Relaxed structures from a DFT study of an O vacancy in a stack of monoclinic HfO2(010) between W(110) electrodes

They can include metastable forms and reference structures, such as a clean host or a free molecule. Learned potentials proposed many of the starting structures, and made any amorphous part.

A periodic cell (Hf56O111W75), relaxed in r2SCAN:
242
Lattice="10.59 0 0 -1.6816 10.0883 0 0.0803 -0.7164 30.0287" pbc="T T T"
W 3.253 6.86 0.041
W 6.098 7.559 0.015
W 5.501 2.243 0.065
W 0.699 6.178 0.068
W 3.167 4.22 0.184
W 8.473 5.513 0.158
W 4.063 0.46 2.17
W 6.797 1.143 2.159
W 9.501 1.809 2.163
W 1.616 2.473 2.201
W 4.329 3.147 2.244
W 7.04 3.832 2.234
W 9.764 4.483 2.227
W 7.309 6.523 2.231
W -0.569 7.192 2.234
W 2.142 7.872 2.229
W 4.847 8.547 2.181
W 7.58 9.207 2.179
W -0.305 9.883 2.166
W 1.865 5.17 2.261
W 4.624 5.853 2.262
W 8.032 0.132 4.402
W 0.15 0.807 4.433
W 2.851 1.476 4.441
W 5.572 2.143 4.434
W 8.286 2.818 4.43
W 6.092 7.542 4.434
W 8.802 8.206 4.438
W 0.902 8.887 4.441
W 3.627 9.554 4.422
W 0.398 3.488 4.465
W 3.109 4.164 4.487
W 5.828 4.841 4.451
W 8.545 5.512 4.465
W 0.656 6.195 4.475
W 3.368 6.865 4.462
W 6.793 1.144 6.625
W 9.533 1.792 6.647
W 4.891 8.56 6.636
W 4.081 0.478 6.66
W 4.34 3.169 6.696
W 7.069 3.837 6.675
W 9.806 4.521 6.714
W 1.865 5.157 6.717
W 4.621 5.867 6.664
W 7.342 6.515 6.687
W -0.577 7.177 6.715
W 2.143 7.872 6.677
W 7.565 9.196 6.659
W -0.303 9.879 6.687
W 1.622 2.492 6.757
W 8.324 2.861 8.715
W 3.314 6.892 8.731
W 3.644 9.564 8.797
W 8.02 0.163 8.908
W 0.019 0.751 8.863
W 2.932 1.499 8.926
W 5.615 2.131 8.895
W 3.175 4.227 8.858
W 5.875 4.866 8.886
W 6.061 7.522 8.871
W 0.83 8.917 8.888
W 0.608 6.222 8.995
W 8.778 8.184 8.957
W 0.447 3.491 9.123
W 8.537 5.472 9.064
O 2.285 3.033 10.316
O 2.588 0.125 10.62
O 0.049 1.872 10.576
O 4.482 4.79 10.57
O 3.601 9.548 10.818
O 7.946 0.073 10.883
O 5.549 7.542 10.871
O 5.894 2.372 11.017
Hf 7.301 8.516 11.435
Hf 7.836 3.465 11.517
Hf 1.962 8.648 11.543
Hf 3.967 2.941 11.578
Hf 0.996 0.749 11.942
Hf 0.16 5.723 11.927
Hf 5.457 5.91 12.02
Hf 6.358 0.568 12.106
O 1.849 6.851 12.512
O 2.669 1.781 12.676
O 7.94 1.861 12.747
O 7.176 6.868 12.69
O 9.246 4.407 12.792
O 8.523 9.511 12.886
O 6.627 4.413 13.007
O 4.023 4.412 13.055
O 1.259 4.501 13.12
O 0.583 9.375 13.091
O 3.189 9.484 13.198
O 5.168 1.928 13.308
O -0.775 6.871 13.326
O 5.861 9.413 13.278
O 0.094 1.807 13.459
O 4.455 6.885 13.452
Hf 8.964 0.738 14.13
Hf 2.731 5.779 14.06
Hf 8.125 5.77 14.062
Hf 3.595 0.726 14.177
Hf 0.122 3.513 14.543
Hf -0.733 8.546 14.53
Hf 5.371 3.56 14.606
Hf 4.532 8.563 14.646
O 8.968 2.476 15.23
O 2.767 7.498 15.235
O 8.13 7.505 15.194
O 3.682 2.468 15.287
O 2.349 -0.141 15.621
O 10.324 -0.145 15.638
O 1.548 4.907 15.621
O 6.83 4.905 15.555
O 9.486 4.922 15.61
O 5.003 -0.125 15.743
O 7.684 -0.11 15.688
O 4.176 4.926 15.688
O 6.321 2.449 16.014
O 1.024 2.475 16.042
O 0.163 7.505 16.028
O 5.479 7.506 16.078
Hf 2.749 3.534 16.733
Hf 8.047 3.522 16.692
Hf 1.9 8.559 16.738
Hf 7.226 8.56 16.702
Hf 0.169 5.771 17.131
Hf 1.002 0.74 17.151
Hf 6.315 0.737 17.175
Hf 5.464 5.781 17.167
O 2.727 1.79 17.836
O 8.035 1.81 17.83
O 1.897 6.827 17.829
O 7.218 6.82 17.804
O 4.032 4.39 18.21
O 6.679 4.384 18.246
O 9.335 4.397 18.158
O 3.195 9.428 18.226
O 8.494 9.441 18.175
O 1.384 4.394 18.283
O 0.542 9.435 18.265
O 5.855 9.432 18.285
O 0.093 1.795 18.638
O 5.387 1.801 18.648
O -0.728 6.828 18.631
O 4.558 6.828 18.648
Hf 8.952 0.745 19.303
Hf 3.66 0.751 19.314
Hf 2.816 5.774 19.313
Hf 8.122 5.774 19.291
Hf -0.726 8.555 19.736
Hf 4.576 8.58 19.747
Hf 0.111 3.525 19.754
Hf 5.399 3.534 19.75
O 3.673 2.474 20.441
O 8.962 2.479 20.406
O 2.851 7.498 20.416
O 8.136 7.504 20.393
O 2.393 -0.144 20.777
O 7.668 -0.108 20.781
O 1.543 4.924 20.808
O 6.835 4.918 20.753
O 5.033 -0.129 20.872
O 10.323 -0.133 20.852
O 4.185 4.916 20.882
O 9.487 4.913 20.873
O 1.048 2.465 21.207
O 6.31 2.472 21.227
O 0.203 7.497 21.219
O 5.507 7.506 21.207
Hf 2.747 3.544 21.923
Hf 8.037 3.544 21.882
Hf 1.925 8.535 21.862
Hf 7.228 8.567 21.882
Hf 1.021 0.74 22.325
Hf 5.451 5.819 22.35
Hf 6.303 0.771 22.352
Hf 0.179 5.793 22.384
O 8.004 1.808 22.999
O 2.718 1.838 23.079
O 1.908 6.863 23.076
O 7.206 6.871 23.059
O 3.226 9.402 23.35
O 5.853 9.37 23.325
O 4.008 4.435 23.409
O 6.666 4.388 23.35
O 9.307 4.419 23.393
O 0.587 9.414 23.4
O 8.55 9.385 23.38
O 1.381 4.387 23.479
O 0.094 1.796 23.744
O 5.285 1.879 23.892
O 4.535 6.829 23.86
O -0.689 6.881 23.863
Hf 3.672 0.596 24.371
Hf 8.944 0.66 24.391
Hf 8.159 5.791 24.48
Hf 2.783 5.778 24.562
Hf 5.425 3.68 24.912
Hf 0.032 3.479 24.972
Hf 4.649 8.615 24.957
Hf -0.612 8.674 25.04
O 7.405 0.171 25.619
O 9.147 2.205 25.646
O 6.691 5.073 25.73
O 4.985 -0.044 25.887
O 2.434 0.053 25.863
O 1.235 5.153 25.942
O 8.698 7.212 25.986
O 3.19 7.33 25.977
O 10.175 -0.333 26.086
O 3.8 4.471 26.055
O 9.243 4.674 26.102
O 5.908 7.629 26.283
O 0.582 7.759 26.441
O 0.965 2.536 26.508
O 6.122 2.687 26.519
Hf 2.009 9.049 27.247
Hf -0.29 6.13 27.267
Hf 6.436 0.793 27.385
Hf 9.974 1.307 27.414
Hf 2.232 3.961 27.43
Hf 7.501 4.116 27.388
Hf 7.526 8.152 27.43
Hf 4.554 6.677 27.586
O 8.25 -0.232 27.91
O 8.208 2.206 27.901
O 4.028 8.791 27.881
O 5.956 5.255 28.239
O 4.442 0.873 28.325
O 0.426 4.455 28.314
O 8.484 5.923 28.269
O 2.293 2.413 28.759
W 2.976 0.706 29.864
W 8.329 2.193 29.947
W 3.695 8.709 29.931
W 8.132 -0.581 29.96
W 0.282 -0.012 29.965
W 0.48 2.68 30
W 5.785 4.16 30.023
W 8.915 7.438 29.965
W 0.984 8.158 29.969

A periodic cell (Hf56O111W75, net moment 1 μB), relaxed in r2SCAN:
242
Lattice="10.59 0 0 -1.6816 10.0883 0 0.0803 -0.7164 30.0287" pbc="T T T"
W 0.728 6.165 0.05
W 3.285 6.851 0.045
W 6.108 7.545 0.005
W 5.52 2.233 0.074
W 8.493 5.505 0.145
W 3.185 4.215 0.169
W 4.077 0.451 2.162
W 6.81 1.132 2.151
W 9.518 1.802 2.154
W 1.631 2.465 2.192
W 4.343 3.141 2.24
W 7.058 3.824 2.232
W 9.782 4.476 2.216
W 1.881 5.16 2.25
W 7.323 6.516 2.219
W -0.554 7.183 2.224
W 2.158 7.865 2.219
W 4.861 8.54 2.171
W 7.597 9.198 2.173
W -0.292 9.874 2.16
W 4.638 5.844 2.257
W 8.046 0.125 4.394
W 0.163 0.801 4.426
W 2.864 1.469 4.433
W 5.585 2.136 4.427
W 8.3 2.811 4.421
W 5.843 4.835 4.444
W 6.106 7.535 4.426
W 8.815 8.197 4.43
W 0.914 8.88 4.434
W 3.64 9.546 4.415
W 0.413 3.481 4.456
W 3.122 4.157 4.48
W 8.559 5.505 4.457
W 0.67 6.188 4.466
W 3.381 6.858 4.454
W 6.805 1.137 6.618
W 9.544 1.786 6.64
W 4.903 8.554 6.629
W 4.092 0.471 6.652
W 1.633 2.486 6.75
W 4.352 3.163 6.689
W 7.082 3.83 6.668
W 9.818 4.514 6.704
W 1.877 5.151 6.709
W 4.634 5.861 6.657
W 7.355 6.509 6.681
W -0.565 7.17 6.709
W 2.154 7.866 6.668
W 7.577 9.189 6.652
W -0.292 9.873 6.679
W 8.333 2.856 8.709
W 3.322 6.888 8.721
W 3.185 4.223 8.849
W 3.649 9.56 8.791
W 8.027 0.158 8.902
W 0.026 0.745 8.857
W 2.941 1.494 8.92
W 5.622 2.127 8.887
W 5.884 4.862 8.881
W 6.072 7.518 8.866
W 0.839 8.912 8.882
W 0.615 6.219 8.986
W 8.787 8.179 8.953
W 0.455 3.487 9.113
W 8.543 5.465 9.055
O 2.293 3.031 10.306
O 2.586 0.126 10.612
O 0.056 1.871 10.565
O 4.492 4.79 10.564
O 3.601 9.55 10.813
O 7.943 0.073 10.874
O 5.55 7.54 10.86
O 5.894 2.374 11.009
Hf 7.3 8.521 11.433
Hf 7.833 3.471 11.521
Hf 1.961 8.658 11.549
Hf 3.97 2.947 11.577
Hf 0.995 0.756 11.945
Hf 0.155 5.731 11.927
Hf 5.45 5.918 12.023
Hf 6.355 0.573 12.103
O 1.847 6.857 12.504
O 2.668 1.787 12.67
O 7.941 1.862 12.733
O 7.171 6.871 12.684
O 9.239 4.418 12.785
O 8.519 9.518 12.881
O 4.016 4.421 13.049
O 6.62 4.417 12.999
O 1.251 4.51 13.119
O 0.578 9.383 13.087
O 3.184 9.495 13.193
O 5.166 1.937 13.303
O -0.778 6.879 13.322
O 5.857 9.418 13.272
O 4.449 6.894 13.449
O 0.091 1.815 13.454
Hf 8.96 0.743 14.131
Hf 2.725 5.787 14.063
Hf 8.119 5.779 14.066
Hf 3.59 0.737 14.181
Hf 0.116 3.52 14.546
Hf -0.739 8.553 14.533
Hf 5.362 3.569 14.607
Hf 4.525 8.573 14.647
O 8.957 2.486 15.219
O 2.758 7.508 15.23
O 8.122 7.514 15.19
O 3.67 2.481 15.281
O 6.82 4.914 15.549
O 2.34 -0.133 15.615
O 10.316 -0.136 15.632
O 1.54 4.917 15.618
O 9.478 4.93 15.605
O 4.994 -0.115 15.739
O 7.674 -0.103 15.681
O 4.167 4.936 15.686
O 1.013 2.484 16.041
O 6.311 2.456 16.009
O 0.154 7.513 16.026
O 5.467 7.514 16.077
Hf 2.738 3.546 16.739
Hf 8.035 3.529 16.691
Hf 1.891 8.569 16.741
Hf 7.215 8.569 16.706
Hf 0.158 5.779 17.134
Hf 0.992 0.749 17.153
Hf 6.305 0.744 17.179
Hf 5.45 5.792 17.173
O 2.72 1.796 17.825
O 8.029 1.814 17.819
O 1.887 6.838 17.83
O 7.207 6.827 17.801
O 4.016 4.41 18.214
O 6.665 4.391 18.24
O 9.321 4.407 18.152
O 3.186 9.438 18.224
O 8.484 9.45 18.169
O 1.372 4.404 18.278
O 0.532 9.443 18.261
O 5.843 9.438 18.279
O 0.087 1.803 18.639
O 5.379 1.813 18.644
O -0.737 6.833 18.633
O 4.547 6.839 18.655
Hf 3.65 0.765 19.315
Hf 8.941 0.752 19.306
Hf 2.801 5.798 19.326
Hf 8.108 5.779 19.294
Hf -0.733 8.561 19.738
Hf 0.094 3.535 19.753
Hf 5.382 3.546 19.753
Hf 4.565 8.588 19.759
O 3.648 2.498 20.415
O 8.941 2.494 20.39
O 2.835 7.519 20.435
O 8.128 7.509 20.39
O 6.815 4.928 20.749
O 2.381 -0.128 20.771
O 7.663 -0.115 20.771
O 10.313 -0.127 20.845
O 1.522 4.943 20.796
O 5.019 -0.112 20.874
O 4.168 4.922 20.909
O 9.466 4.924 20.873
O 1.02 2.485 21.211
O 6.296 2.477 21.215
O 0.19 7.523 21.229
O 5.498 7.503 21.21
Hf 8.012 3.548 21.884
Hf 2.724 3.558 21.923
Hf 1.913 8.584 21.896
Hf 7.216 8.565 21.878
Hf 1.018 0.739 22.316
Hf 6.284 0.782 22.357
Hf 0.158 5.807 22.373
Hf 5.436 5.82 22.373
O 2.732 1.833 23.006
O 8.025 1.797 22.969
O 1.886 6.894 23.083
O 7.193 6.866 23.062
O 5.84 9.374 23.32
O 6.627 4.375 23.356
O 9.288 4.406 23.397
O 8.536 9.377 23.373
O 0.568 9.455 23.421
O 3.207 9.461 23.378
O 1.354 4.406 23.456
O 3.963 4.448 23.463
O 0.109 1.78 23.761
O 5.35 1.887 23.863
O -0.703 6.871 23.859
O 4.508 6.86 23.852
Hf 3.65 0.73 24.448
Hf 8.934 0.655 24.375
Hf 8.133 5.774 24.48
Hf 2.758 5.817 24.551
Hf 5.347 3.639 24.95
Hf 4.613 8.654 24.933
Hf 0.021 3.465 24.954
Hf -0.616 8.658 25.029
O 7.404 0.164 25.621
O 9.121 2.199 25.634
O 6.69 5.044 25.733
O 2.425 -0.006 25.897
O 4.984 -0.015 25.914
O 1.269 5.081 25.925
O 8.674 7.194 25.97
O 3.13 7.403 25.951
O 10.161 -0.355 26.084
O 9.254 4.658 26.111
O 3.905 4.808 26.22
O 5.876 7.615 26.276
O 0.564 7.693 26.427
O 0.915 2.496 26.517
O 6.116 2.684 26.56
Hf 2.012 8.984 27.196
Hf 2.3 3.857 27.317
Hf -0.271 6.077 27.284
Hf 6.43 0.777 27.383
Hf 9.962 1.287 27.393
Hf 7.505 4.097 27.369
Hf 7.51 8.126 27.398
Hf 4.535 6.588 27.492
O 8.25 -0.251 27.909
O 8.206 2.187 27.901
O 4.031 8.751 27.874
O 5.979 5.249 28.249
O 0.518 4.407 28.307
O 8.493 5.928 28.259
O 4.471 0.838 28.377
O 2.309 2.397 28.758
W 8.145 -0.597 29.948
W 2.982 0.695 29.867
W 8.347 2.187 29.941
W 3.71 8.695 29.892
W 0.298 -0.021 29.963
W 0.496 2.679 29.976
W 5.803 4.149 30.023
W 8.926 7.429 29.957
W 1 8.142 29.963

A periodic cell (Hf56O111W75), relaxed in r2SCAN:
242
Lattice="10.59 0 0 -1.6816 10.0883 0 0.0803 -0.7164 30.0287" pbc="T T T"
W 0.687 6.104 0.007
W 3.239 6.816 0.018
W 6.064 7.491 0.011
W 5.469 2.192 0.073
W 8.473 5.467 0.131
W 3.139 4.17 0.157
W 9.478 1.77 2.15
W 4.039 0.414 2.163
W 6.769 1.093 2.156
W 1.588 2.431 2.183
W 4.298 3.106 2.23
W 7.019 3.788 2.217
W 9.746 4.439 2.202
W 1.834 5.124 2.232
W 4.599 5.804 2.246
W 7.283 6.475 2.217
W -0.592 7.146 2.218
W 2.114 7.824 2.204
W 4.819 8.499 2.173
W 7.555 9.157 2.182
W -0.321 9.837 2.164
W 8.008 0.093 4.394
W 0.128 0.768 4.426
W 2.826 1.439 4.43
W 5.548 2.105 4.424
W 8.262 2.781 4.417
W 0.376 3.449 4.447
W 5.804 4.801 4.436
W 3.342 6.823 4.447
W 6.068 7.5 4.424
W 8.781 8.164 4.427
W 0.878 8.846 4.43
W 3.599 9.512 4.412
W 3.085 4.126 4.473
W 8.523 5.472 4.45
W 0.635 6.154 4.459
W 6.77 1.11 6.614
W 9.512 1.759 6.636
W 4.868 8.526 6.628
W 7.544 9.162 6.649
W 4.059 0.443 6.652
W 1.602 2.459 6.747
W 4.318 3.137 6.685
W 7.048 3.805 6.663
W 9.785 4.486 6.701
W 1.843 5.123 6.704
W 4.6 5.834 6.654
W 7.32 6.483 6.676
W -0.598 7.141 6.705
W 2.121 7.838 6.666
W -0.324 9.846 6.678
W 8.3 2.836 8.703
W 3.289 6.867 8.72
W 3.153 4.201 8.845
W 3.621 9.535 8.793
W 8 0.141 8.893
W -0.001 0.725 8.853
W 2.916 1.472 8.921
W 5.589 2.113 8.881
W 5.85 4.847 8.883
W 6.043 7.502 8.871
W 8.758 8.158 8.945
W 0.812 8.887 8.89
W 0.584 6.194 8.98
W 0.421 3.466 9.108
W 8.512 5.443 9.061
O 2.279 3.005 10.311
O 2.563 0.118 10.613
O 0.029 1.856 10.563
O 4.46 4.812 10.568
O 3.597 9.581 10.817
O 7.936 0.083 10.871
O 5.553 7.559 10.87
O 5.893 2.389 11.006
Hf 7.304 8.539 11.428
Hf 7.847 3.502 11.526
Hf 3.972 2.969 11.569
Hf 1.967 8.679 11.555
Hf 1.001 0.783 11.95
Hf 0.162 5.753 11.929
Hf 5.457 5.932 12.019
Hf 6.362 0.597 12.104
O 1.86 6.878 12.505
O 2.682 1.806 12.674
O 7.956 1.886 12.731
O 7.178 6.895 12.689
O 9.252 4.442 12.796
O 8.527 9.546 12.881
O 6.634 4.441 13.005
O 4.029 4.442 13.057
O 1.265 4.535 13.123
O 0.59 9.409 13.098
O 3.196 9.519 13.201
O 5.183 1.963 13.313
O -0.766 6.908 13.326
O 5.868 9.449 13.283
O 0.104 1.846 13.46
O 4.466 6.917 13.455
Hf 8.973 0.774 14.132
Hf 2.741 5.816 14.063
Hf 8.131 5.811 14.068
Hf 3.608 0.768 14.184
Hf -0.723 8.584 14.536
Hf 0.132 3.551 14.551
Hf 5.377 3.599 14.612
Hf 4.541 8.599 14.651
O 8.974 2.517 15.229
O 2.774 7.539 15.236
O 8.138 7.547 15.196
O 3.69 2.511 15.292
O 2.361 -0.096 15.623
O 10.336 -0.103 15.637
O 6.839 4.949 15.558
O 1.56 4.954 15.623
O 9.498 4.964 15.611
O 7.696 -0.066 15.694
O 4.188 4.969 15.698
O 5.016 -0.085 15.75
O 1.039 2.521 16.045
O 6.332 2.492 16.021
O 0.176 7.55 16.031
O 5.487 7.552 16.087
Hf 2.764 3.588 16.746
Hf 8.058 3.567 16.697
Hf 1.914 8.611 16.746
Hf 7.237 8.605 16.71
Hf 0.181 5.817 17.134
Hf 1.013 0.787 17.155
Hf 6.33 0.782 17.185
Hf 5.473 5.832 17.185
O 2.741 1.842 17.843
O 8.046 1.861 17.842
O 1.91 6.884 17.839
O 7.231 6.869 17.811
O 9.345 4.447 18.156
O 4.048 4.456 18.227
O 3.21 9.486 18.242
O 8.504 9.489 18.177
O 1.401 4.449 18.276
O 6.695 4.438 18.256
O 0.555 9.485 18.263
O 5.868 9.484 18.3
O 0.093 1.845 18.629
O -0.714 6.875 18.635
O 5.416 1.855 18.658
O 4.579 6.897 18.667
Hf 3.681 0.813 19.319
Hf 8.961 0.786 19.315
Hf 8.137 5.826 19.304
Hf 2.841 5.859 19.327
Hf 0.131 3.579 19.74
Hf -0.708 8.6 19.737
Hf 5.43 3.587 19.769
Hf 4.592 8.654 19.785
O 3.713 2.541 20.427
O 8.994 2.51 20.441
O 8.153 7.554 20.41
O 2.871 7.576 20.457
O 2.409 -0.079 20.77
O 7.689 -0.052 20.809
O 1.569 4.997 20.791
O 6.869 4.96 20.776
O 5.053 -0.056 20.912
O 10.339 -0.094 20.853
O 4.219 4.976 20.909
O 9.511 4.966 20.856
O 1.104 2.528 21.147
O 0.225 7.578 21.225
O 5.539 7.557 21.219
O 6.337 2.521 21.26
Hf 2.779 3.613 21.905
Hf 8.076 3.576 21.898
Hf 1.939 8.65 21.909
Hf 7.237 8.617 21.907
Hf 1.036 0.798 22.283
Hf 0.205 5.853 22.35
Hf 6.269 0.864 22.444
Hf 5.483 5.89 22.378
O 2.734 1.878 22.981
O 7.972 1.903 23.137
O 7.236 6.911 23.084
O 1.904 6.97 23.093
O 4.856 -0.527 23.42
O 6.697 4.439 23.374
O 9.397 4.427 23.368
O 1.439 4.487 23.418
O 5.851 9.444 23.351
O 0.557 9.519 23.444
O 8.538 9.466 23.416
O 4.027 4.514 23.456
O 0.031 1.923 23.582
O -0.68 6.913 23.834
O 4.526 6.948 23.836
O 5.237 1.988 23.943
Hf 9.017 0.736 24.428
Hf 3.538 0.788 24.489
Hf 8.225 5.74 24.459
Hf 2.798 5.884 24.543
Hf 0.295 3.464 24.937
Hf 5.428 3.784 24.939
Hf 4.626 8.733 24.953
Hf -0.626 8.623 25.07
O 7.425 0.315 25.637
O 2.096 2.732 25.71
O 6.782 5.083 25.756
O 2.37 -0.034 25.927
O 4.944 0.043 25.917
O 9.799 2.004 25.874
O 1.299 5.192 25.942
O 3.125 7.462 25.933
O 8.735 7.077 25.984
O 10.088 -0.571 26.147
O 9.319 4.53 26.061
O 3.986 4.877 26.163
O 5.856 7.637 26.242
O 6.037 2.739 26.548
O 0.542 7.692 26.49
Hf 1.996 8.986 27.212
Hf 2.404 3.931 27.323
Hf -0.256 6.009 27.255
Hf 6.356 0.803 27.409
Hf 7.501 4.077 27.416
Hf 7.491 7.933 27.397
Hf 4.504 6.625 27.514
Hf 9.707 0.931 27.595
O 8.084 2.109 27.846
O 8.148 -0.399 27.92
O 4.004 8.765 27.874
O 0.548 4.293 28.205
O 5.954 5.254 28.237
O 8.473 5.923 28.224
O 4.4 0.83 28.355
O 2.253 2.368 28.692
W 2.937 0.674 29.858
W 8.287 2.144 29.944
W 0.46 2.641 29.906
W 3.671 8.667 29.907
W 8.096 -0.654 29.963
W 0.245 -0.06 29.996
W 5.76 4.112 30.005
W 8.897 7.383 29.981
W 0.972 8.11 29.966

A periodic cell (Hf56O111W75, net moment 1.1 μB), relaxed in r2SCAN:
242
Lattice="10.59 0 0 -1.6816 10.0883 0 0.0803 -0.7164 30.0287" pbc="T T T"
W 5.39 2.237 0.042
W 6.016 7.531 0.036
W 3.058 4.28 0.111
W 8.389 5.516 0.127
W 0.652 6.209 0.07
W 3.203 6.887 0.09
W 3.988 0.478 2.175
W 6.714 1.143 2.156
W 9.427 1.822 2.154
W 1.541 2.491 2.184
W 4.241 3.166 2.214
W 6.959 3.833 2.205
W 9.692 4.49 2.192
W 7.234 6.525 2.225
W -0.641 7.2 2.227
W 2.076 7.892 2.236
W 4.781 8.557 2.2
W 7.509 9.211 2.192
W -0.369 9.889 2.18
W 1.784 5.175 2.254
W 4.545 5.853 2.254
W 7.964 0.144 4.401
W 0.083 0.818 4.432
W 2.783 1.493 4.437
W 5.499 2.156 4.419
W 8.215 2.829 4.414
W 5.759 4.847 4.441
W 6.022 7.549 4.435
W 8.735 8.213 4.439
W 0.834 8.9 4.446
W 3.556 9.564 4.425
W 0.328 3.496 4.454
W 3.04 4.176 4.478
W 8.475 5.518 4.454
W 0.588 6.201 4.467
W 3.3 6.873 4.462
W 6.728 1.155 6.617
W 9.471 1.804 6.638
W 4.829 8.568 6.635
W 4.02 0.49 6.658
W 4.276 3.182 6.692
W 7 3.846 6.658
W 9.742 4.53 6.707
W 1.798 5.165 6.714
W 4.557 5.877 6.664
W 7.279 6.521 6.684
W -0.639 7.185 6.707
W 2.077 7.88 6.675
W 7.503 9.204 6.657
W -0.364 9.892 6.687
W 1.557 2.503 6.757
W 8.262 2.875 8.698
W 3.246 6.906 8.725
W 3.586 9.57 8.795
W 7.968 0.181 8.894
W -0.036 0.765 8.862
W 2.888 1.51 8.928
W 5.559 2.145 8.887
W 3.118 4.235 8.857
W 5.82 4.881 8.887
W 6.001 7.536 8.888
W 8.722 8.197 8.935
W 0.774 8.922 8.895
W 8.466 5.49 9.037
W 0.539 6.232 8.997
W 0.388 3.493 9.121
O 2.258 3.033 10.329
O 2.558 0.127 10.611
O 0.009 1.876 10.582
O 4.44 4.819 10.569
O 3.567 9.63 10.815
O 7.923 0.108 10.869
O 5.532 7.586 10.893
O 5.893 2.391 11.008
Hf 7.289 8.556 11.433
Hf 7.868 3.47 11.527
Hf 3.97 2.962 11.572
Hf 1.968 8.674 11.553
Hf 1.005 0.78 11.942
Hf 0.211 5.741 11.937
Hf 5.478 5.921 12.005
Hf 6.362 0.59 12.119
O 1.902 6.867 12.507
O 2.694 1.79 12.677
O 7.213 6.879 12.656
O 7.958 1.876 12.752
O 9.275 4.437 12.761
O 8.541 9.537 12.871
O 6.659 4.429 12.994
O 4.059 4.426 13.055
O 1.298 4.518 13.129
O 0.603 9.396 13.089
O 3.214 9.49 13.204
O 5.196 1.945 13.312
O -0.735 6.891 13.318
O 5.889 9.43 13.269
O 0.121 1.832 13.459
O 4.508 6.891 13.465
Hf 8.157 5.794 14.05
Hf 8.997 0.755 14.135
Hf 2.778 5.795 14.07
Hf 3.628 0.747 14.185
Hf -0.695 8.561 14.535
Hf 0.169 3.527 14.561
Hf 5.41 3.578 14.608
Hf 4.572 8.575 14.651
O 9.011 2.494 15.23
O 2.81 7.514 15.237
O 8.161 7.526 15.179
O 3.723 2.487 15.291
O 6.872 4.925 15.545
O 2.391 -0.126 15.619
O 10.366 -0.128 15.633
O 1.595 4.925 15.625
O 9.529 4.944 15.596
O 5.045 -0.106 15.744
O 7.727 -0.096 15.684
O 4.221 4.944 15.693
O 1.075 2.489 16.041
O 6.368 2.465 16.008
O 0.205 7.523 16.023
O 5.518 7.527 16.087
Hf 8.09 3.543 16.694
Hf 2.799 3.555 16.749
Hf 1.946 8.582 16.746
Hf 7.27 8.577 16.709
Hf 0.215 5.79 17.131
Hf 1.051 0.753 17.156
Hf 6.364 0.756 17.179
Hf 5.51 5.8 17.176
O 2.776 1.806 17.839
O 8.085 1.829 17.833
O 7.269 6.838 17.802
O 1.945 6.851 17.833
O 9.385 4.416 18.146
O 4.084 4.42 18.219
O 6.731 4.403 18.238
O 3.249 9.446 18.229
O 8.544 9.454 18.175
O 1.437 4.416 18.272
O 0.592 9.451 18.261
O 5.906 9.454 18.29
O 0.137 1.811 18.623
O 5.446 1.824 18.639
O -0.676 6.846 18.629
O 4.615 6.855 18.66
Hf 3.72 0.772 19.321
Hf 9.01 0.755 19.305
Hf 2.872 5.814 19.323
Hf 8.177 5.792 19.296
Hf 0.174 3.543 19.744
Hf -0.661 8.563 19.75
Hf 5.469 3.551 19.763
Hf 4.63 8.605 19.766
O 3.755 2.501 20.422
O 9.044 2.477 20.418
O 2.913 7.526 20.447
O 8.195 7.517 20.408
O 6.902 4.932 20.747
O 2.457 -0.131 20.769
O 7.746 -0.102 20.797
O 1.602 4.953 20.788
O 5.097 -0.103 20.878
O 10.389 -0.131 20.866
O 4.251 4.939 20.904
O 9.55 4.928 20.85
O 1.142 2.48 21.152
O 6.406 2.47 21.211
O 0.267 7.514 21.22
O 5.573 7.531 21.222
Hf 2.81 3.576 21.901
Hf 8.122 3.554 21.876
Hf 1.973 8.576 21.91
Hf 7.293 8.574 21.909
Hf 1.09 0.765 22.31
Hf 6.369 0.781 22.364
Hf 0.244 5.8 22.383
Hf 5.501 5.865 22.376
O 2.809 1.846 22.986
O 8.073 1.849 23.071
O 1.944 6.894 23.105
O 7.255 6.873 23.086
O 6.727 4.394 23.309
O 1.478 4.392 23.42
O 9.415 4.408 23.365
O 4.063 4.453 23.448
O 5.919 9.395 23.363
O 8.58 9.431 23.43
O 0.606 9.46 23.418
O 3.262 9.472 23.371
O 0.139 1.867 23.663
O -0.672 6.904 23.816
O 5.413 1.882 23.851
O 4.554 6.883 23.862
Hf 3.677 0.739 24.431
Hf 9.064 0.73 24.421
Hf 8.243 5.698 24.447
Hf 2.779 5.779 24.605
Hf 5.442 3.668 24.823
Hf 4.667 8.668 24.919
Hf -0.612 8.609 25.047
Hf 0.368 3.445 25.061
O 7.453 0.312 25.634
O 6.786 4.965 25.703
O 1.139 5.302 25.785
O 5.01 -0.06 25.872
O 2.426 -0.018 25.869
O 9.748 1.999 25.889
O 1.995 2.771 25.96
O 8.716 7.055 25.954
O 3.108 7.394 25.97
O 9.279 4.492 26.12
O 10.111 -0.586 26.186
O 4.022 4.774 26.159
O 5.812 7.593 26.315
O 0.484 7.739 26.558
O 5.783 2.757 26.682
Hf 3.539 2.939 27.218
Hf -0.218 5.94 27.205
Hf 1.959 8.993 27.183
Hf 6.355 0.747 27.379
Hf 7.492 4.121 27.423
Hf 7.494 7.923 27.384
Hf 4.407 6.566 27.516
Hf 9.658 0.941 27.6
O 8.014 2.136 27.823
O 8.122 -0.405 27.925
O 3.943 8.826 27.907
O 4.241 1.042 28.1
O 5.95 5.34 28.214
O 8.468 5.986 28.222
O 0.164 4.383 28.517
O 2.135 2.434 28.717
W 2.887 0.735 29.857
W 8.221 2.173 29.945
W 0.412 2.69 29.911
W 3.627 8.748 29.919
W 8.055 -0.611 29.973
W 0.205 -0.015 30.011
W 5.714 4.178 29.999
W 8.84 7.432 29.999
W 0.938 8.186 29.98
